Relaxed structures: P4/mmm TlAlF4(001) on R-3c Al2O3(11-23)

6 cells of TlAlF4(001) on 2 of Al2O3(11-23), with [110] along [01-1-1]; the film is strained by +4.3% and −1.3% in the plane and −0.7% along its normal. The learned potential PET-MAD placed the film on the substrate, for up to three pairs of terminations. DFT then relaxed up to 6 Å on each side of the interface, with the rest of the substrate held and the rest of the film rigid, and the same atoms of each slab alone.

The interface (82 Al, 72 F, 96 O and 18 Tl atoms), relaxed in r2SCAN+rVV10:
268
Lattice="5.1145 0 0 -0.7048 15.8492 0 0 0 50.4" pbc="T T F"
Al 4.416 0.338 7.374
O 2.74 0.616 7.383
Al 1.506 8.262 7.374
O -0.17 8.541 7.383
O 3.431 3.357 7.543
O 0.522 11.281 7.543
O 4.097 5.739 7.568
O 1.187 13.664 7.568
O 1.076 3.881 7.654
Al 2.481 4.957 7.728
O 3.28 11.805 7.654
Al -0.429 12.882 7.728
O 1.599 6.601 7.801
O 3.804 14.526 7.801
O 0.41 1.463 7.881
Al 2.046 2.3 7.868
O 2.614 9.388 7.881
Al 4.251 10.224 7.868
Al 4.71 4.222 8.559
Al 4.776 6.993 8.582
Al 1.8 12.147 8.559
Al 1.866 14.917 8.582
O 2.776 4.918 9.552
O -0.134 12.842 9.552
Al 0.255 1.388 9.742
O 2.009 2.165 9.71
O 3.492 7.645 9.69
Al 2.459 9.313 9.742
O 4.213 10.089 9.71
O 0.582 15.57 9.69
O 3.901 0.231 9.814
O 0.991 8.155 9.814
O 0.283 5.72 9.856
Al 2.025 6.515 9.935
O 2.488 13.644 9.856
Al 4.23 14.44 9.935
O 4.568 3.009 10.028
O 1.658 10.933 10.028
Al 2.791 3.528 10.697
Al -0.119 11.452 10.697
Al 2.469 0.737 10.926
Al 4.674 8.662 10.926
O 0.639 1.24 11.59
O 2.844 9.165 11.59
O 1.324 4.016 11.748
Al 0.209 5.634 11.749
O 1.999 6.443 11.748
O 3.529 11.941 11.748
Al 2.414 13.559 11.749
O 4.204 14.368 11.748
O 3.206 2.07 11.982
Al -0.119 2.879 11.982
O 3.881 4.497 11.982
O 0.296 9.994 11.982
Al 2.086 10.804 11.982
O 0.971 12.421 11.982
O 4.556 7.27 12.151
O 1.647 15.195 12.151
Al 2.766 7.768 12.789
Al -0.143 15.693 12.789
Al 2.439 5.013 13.022
Al -0.471 12.938 13.022
O 0.649 5.512 13.66
O 2.853 13.436 13.66
O 4.233 0.361 13.829
Al 3.119 1.978 13.83
O 4.909 2.788 13.829
O 1.324 8.285 13.829
Al 0.209 9.903 13.83
O 1.999 10.712 13.829
O 1.676 0.841 14.063
O 3.206 6.339 14.063
Al -0.119 7.148 14.062
O 3.881 8.766 14.063
O 0.296 14.263 14.063
Al 2.086 15.073 14.062
O 2.352 3.615 14.232
O 4.556 11.539 14.232
Al 0.561 4.113 14.87
Al 2.766 12.037 14.87
Al 0.234 1.358 15.102
Al 2.439 9.283 15.102
O 3.558 1.856 15.74
O 0.649 9.781 15.74
O 4.233 4.63 15.909
Al 3.119 6.247 15.91
O -0.206 7.057 15.909
O 1.324 12.554 15.909
Al 0.209 14.172 15.91
O 1.999 14.981 15.909
O 1.001 2.683 16.143
Al 2.791 3.493 16.143
O 1.676 5.11 16.143
O 3.206 10.608 16.143
Al -0.119 11.417 16.143
O 3.881 13.035 16.143
O 2.351 7.884 16.313
O -0.558 15.808 16.313
Al 3.471 0.457 16.95
Al 0.561 8.382 16.95
Al 0.234 5.627 17.183
Al 2.439 13.552 17.183
O 3.558 6.125 17.821
O 0.649 14.05 17.821
O 2.029 0.974 17.99
Al 0.914 2.592 17.991
O 2.704 3.401 17.99
O 4.234 8.899 17.99
Al 3.119 10.516 17.991
O -0.206 11.326 17.99
O 4.59 1.455 18.226
O 1.013 6.944 18.212
O 1.678 9.38 18.223
O 3.223 14.868 18.22
Al 2.798 7.77 18.253
Al -0.108 15.697 18.25
O 0.153 4.225 18.396
O 2.361 12.153 18.391
Al 3.468 4.731 19.043
Al 0.549 12.653 19.037
Al 3.131 1.951 19.272
Al 0.213 9.869 19.259
O 3.547 10.38 19.936
O 1.36 2.458 19.961
Al 0.948 6.842 20.032
Al 3.169 14.764 20.042
O 2.028 5.253 20.107
O 2.694 7.679 20.125
O 4.235 13.163 20.112
O -0.188 15.61 20.129
O 3.918 3.282 20.281
Al 0.583 4.098 20.306
O 4.605 5.732 20.303
O 0.991 11.204 20.263
Al 2.77 12.016 20.275
O 1.699 13.658 20.292
O 3.107 0.535 20.428
O 0.162 8.453 20.412
Al 1.225 1.154 21.316
Al 3.403 9.097 21.296
Al 3.226 6.278 21.404
Al 0.351 14.238 21.398
Al 3.868 3.202 22.107
O 0.401 4.031 22.149
O 1.379 6.75 22.142
Al 0.942 11.066 22.085
O 2.584 11.93 22.103
O 3.625 14.655 22.119
Al 3.465 0.442 22.23
Al 0.487 8.376 22.208
O 4.883 1.544 22.326
O 1.929 9.457 22.265
O 3.965 7.584 22.414
O -0.441 9.957 22.438
O 1.117 15.5 22.422
O 2.511 2.039 22.451
O 3.067 4.804 22.569
O 0.198 12.722 22.587
Al 3.61 13.041 22.873
Al 1.391 5.168 22.992
Tl 2.592 8.259 24.537
Tl 1.248 2.156 24.612
F 3.376 13.185 24.566
F 1.16 5.289 24.665
Tl 0.921 13.351 25.117
F 2.074 0.027 26.122
F 3.997 2.487 26.075
F 4.529 8.056 26.148
F 1.155 10.575 26.102
F 0.456 4.072 27.45
F 2.802 6.574 27.447
F 2.713 11.979 27.466
F -0.215 14.542 27.622
Al 4.292 2.692 27.73
F 2.772 9.256 27.748
Al 1.839 0.066 27.809
F 0.541 1.385 27.819
F 2.942 4.059 27.781
Al 4.118 7.941 27.789
Al 1.443 10.561 27.769
Al 1.642 5.306 27.896
F 0.343 6.566 27.94
F 0.043 12.028 27.898
Al 3.804 13.226 28.025
F 2.452 14.443 27.953
F 3.088 1.337 28.19
F 0.211 9.287 28.245
F 4.499 2.971 29.475
F 3.841 7.746 29.525
F 1.702 10.839 29.5
F 0.909 15.676 29.544
F 1.687 5.255 29.624
F 3.793 13.19 29.734
Tl 4.409 0.003 30.919
Tl 1.734 2.644 30.919
Tl 4.174 5.286 30.919
Tl 1.499 7.928 30.919
Tl 3.939 10.569 30.919
Tl 1.264 13.21 30.919
F 1.85 0.003 32.264
F 4.29 2.645 32.264
F 1.615 5.286 32.264
F 4.055 7.928 32.264
F 1.38 10.569 32.264
F 3.82 13.211 32.264
Al 1.848 0 34.028
F 0.51 1.32 34.027
F 3.067 1.322 34.028
Al 4.288 2.642 34.028
F 0.393 3.963 34.028
F 2.95 3.962 34.027
Al 1.613 5.284 34.028
F 0.275 6.603 34.027
F 2.832 6.605 34.028
Al 4.053 7.925 34.028
F 0.158 9.246 34.028
F 2.715 9.245 34.027
Al 1.378 10.566 34.028
F 0.04 11.886 34.027
F 2.598 11.888 34.028
Al 3.818 13.208 34.028
F -0.077 14.529 34.028
F 2.48 14.528 34.027
F 1.849 0.002 35.791
F 4.289 2.644 35.791
F 1.614 5.285 35.791
F 4.054 7.927 35.791
F 1.379 10.569 35.791
F 3.819 13.21 35.791
Tl 4.409 0.003 37.137
Tl 1.734 2.644 37.137
Tl 4.174 5.286 37.137
Tl 1.499 7.928 37.137
Tl 3.939 10.569 37.137
Tl 1.264 13.21 37.137
F 4.309 2.675 38.492
F 1.595 5.269 38.483
F 4.074 7.958 38.492
F 1.36 10.552 38.483
F 3.84 13.241 38.492
F 1.125 15.835 38.483
Al 1.849 0.01 40.243
F 0.344 1.151 40.242
F 2.901 1.487 40.191
F 3.121 4.152 40.249
Al 1.614 5.293 40.243
F 0.108 6.434 40.242
F 2.666 6.77 40.191
F 2.886 9.435 40.249
Al 1.379 10.576 40.243
F -0.126 11.717 40.242
F 2.431 12.053 40.191
F 2.652 14.718 40.249
Al 4.289 2.649 40.254
F 0.563 3.814 40.27
Al 4.054 7.932 40.254
F 0.328 9.097 40.27
Al 3.819 13.215 40.254
F 0.093 14.38 40.27
F 1.863 0.037 42.001
F 4.26 2.625 42.009
F 1.629 5.32 42.001
F 4.026 7.908 42.009
F 1.394 10.604 42.001
F 3.791 13.191 42.009
Tl 4.409 0.006 42.851
Tl 4.174 5.289 42.851
Tl 3.939 10.572 42.851

The strained slab of P4/mmm TlAlF4(001) alone (18 Al, 72 F and 18 Tl atoms), relaxed in r2SCAN+rVV10:
108
Lattice="5.1145 0 0 -0.7048 15.8492 0 0 0 30.72" pbc="T T F"
Tl 1.751 2.626 6.619
Tl 1.519 7.922 6.611
Tl 1.28 13.21 6.613
F 4.382 2.803 7.418
F 1.452 5.16 7.411
F 4.152 8.093 7.42
F 1.215 10.44 7.409
F 3.913 13.374 7.421
F 0.985 15.729 7.41
F 3.189 1.197 8.936
F 2.952 6.485 8.938
F 2.713 11.768 8.941
Al 1.827 0.006 9.142
F 0.648 1.498 9.149
Al 1.591 5.291 9.146
F 0.413 6.781 9.147
Al 1.356 10.572 9.142
F 0.177 12.06 9.146
Al 4.27 2.648 9.157
F 2.771 3.803 9.158
Al 4.037 7.934 9.158
F 2.537 9.083 9.157
Al 3.801 13.216 9.159
F 2.304 14.367 9.155
F 0.223 4.11 9.391
F -0.015 9.398 9.394
F -0.248 14.678 9.393
F 1.972 0.133 10.888
F 4.158 2.494 10.9
F 1.734 5.415 10.891
F 3.926 7.78 10.9
F 1.499 10.689 10.887
F 3.691 13.059 10.902
Tl 1.727 2.627 12.248
Tl 4.167 5.268 12.248
Tl 1.492 7.91 12.248
Tl 3.932 10.552 12.248
Tl 1.257 13.193 12.248
Tl 3.697 15.835 12.248
F 4.282 2.627 13.594
F 1.608 5.269 13.594
F 4.048 7.91 13.594
F 1.373 10.552 13.594
F 3.813 13.194 13.594
F 1.138 15.835 13.594
F 0.503 1.303 15.356
F 3.06 1.304 15.357
Al 4.281 2.624 15.357
F 0.386 3.946 15.357
F 2.943 3.944 15.356
Al 1.606 5.266 15.357
F 0.268 6.586 15.356
F 2.825 6.587 15.357
Al 4.046 7.907 15.357
F 0.151 9.229 15.357
F 2.708 9.227 15.356
Al 1.371 10.549 15.357
F 0.033 11.869 15.356
F 2.591 11.87 15.357
Al 3.811 13.191 15.357
F -0.084 14.512 15.357
F 2.473 14.51 15.356
Al 1.136 15.832 15.357
F 4.282 2.626 17.12
F 1.607 5.268 17.12
F 4.047 7.909 17.12
F 1.372 10.551 17.12
F 3.812 13.192 17.12
F 1.138 15.834 17.12
Tl 1.727 2.627 18.466
Tl 4.167 5.268 18.466
Tl 1.492 7.91 18.466
Tl 3.932 10.552 18.466
Tl 1.257 13.193 18.466
Tl 3.697 15.835 18.466
F 4.302 2.657 19.821
F 1.588 5.251 19.812
F 4.067 7.94 19.821
F 1.353 10.534 19.812
F 3.833 13.223 19.821
F 1.118 15.817 19.812
F 2.894 1.469 21.52
F 2.659 6.752 21.52
F 2.424 12.035 21.52
F 0.337 1.134 21.57
Al 4.282 2.631 21.584
F 0.556 3.796 21.599
F 3.114 4.134 21.578
Al 1.607 5.275 21.572
F 0.102 6.417 21.57
Al 4.047 7.915 21.584
F 0.321 9.079 21.599
F 2.88 9.418 21.578
Al 1.372 10.558 21.572
F -0.133 11.7 21.57
Al 3.812 13.198 21.584
F 0.086 14.362 21.599
F 2.645 14.7 21.578
Al 1.137 15.841 21.572
F 1.857 0.02 23.331
F 4.253 2.608 23.338
F 1.622 5.303 23.331
F 4.019 7.891 23.338
F 1.387 10.586 23.331
F 3.784 13.174 23.338
Tl 4.167 5.272 24.18
Tl 3.932 10.555 24.18
Tl 3.697 15.838 24.18
